Relaxed crystal structures

HfTi5C6 (C2/m), relaxed in r2SCAN:
{"group": "C2/m", "cell": {"a": 5.373, "b": 9.306, "c": 5.372, "beta": 109.47}, "sites": [["Hf", "2a", 0, 0, 0], ["Ti", "2d", 0, 0.5, 0.5], ["Ti", "4g", 0, 0.3335, 0], ["Ti", "4h", 0, 0.1675, 0.5], ["C", "4i", 0.2555, 0, 0.7462], ["C", "8j", 0.2451, 0.33, 0.7453]]}

ScHfCN (R3m), relaxed in r2SCAN:
{"group": "R3m", "cell": {"a": 3.243, "c": 15.913}, "sites": [["Hf", "3a", 0, 0, 0.25], ["Sc", "3a", 0, 0, 0.7491], ["C", "3a", 0, 0, -0.0043], ["N", "3a", 0, 0, 0.5002]]}
